Orthorhombic Na2BiTe2F from first principles

This crystal was modelled from Na2LaTe2F (Cmmm; itself a randomly generated crystal) by replacing La by Bi.

Method
GPAW relaxed the cell in PBE, with GPAW's PBE PAW data sets, plane waves to 600 eV, Gaussian smearing of 0.1 eV. A copy was also relaxed with the machine-learned potential SevenNet-0.

Computing times, on virtual CPUs of a shared server
Method | k-points | One run
PBE (GPAW) | 6×6×8 | 1.7 min on 4 CPUs
r2SCAN+D3(BJ) (VASP) | 6×6×8 | not given
B3LYP (VASP) | 3×3×4 | not given
SevenNet-0 | n/a | under 1 s on 1 CPU
One run is the wall time to compute the 6-atom cell from scratch, at fixed geometry with those k-points, plus any analysis of its bands, orbitals and charges, which differs between methods.

A machine-learned potential finds that this structure, once disturbed, distorts and gains at least 73 meV per atom.

Properties
Formation energy (eV/atom): PBE gives −0.958, SevenNet-0 gives −0.981
Volume per atom (Å³): PBE gives 31.46, SevenNet-0 gives 32.01
Bulk modulus (GPa): SevenNet-0 gives 28

It has no band gap in PBE.

Stability
At 0 K, SevenNet-0 finds it unstable, with imaginary vibration at the zone centre (down to 59i cm⁻¹).

Structure
The crystal is orthorhombic (Cmmm). Its primitive cell in POSCAR format:
Na2BiTe2F
1.0
4.2089 -4.6586 0
4.2089 4.6586 0
0 0 4.8141
F Na Te Bi
1 2 2 1
Direct
0.5 0.5 0.5
0.7813 0.2187 0.5
0.2187 0.7813 0.5
0.5 0 0
0 0.5 0
0.5 0.5 0

Na has 1 F at 2.62 and 4 Te at 3.21 Å; Bi has 2 F at 2.41 and 4 Te at 3.14 Å.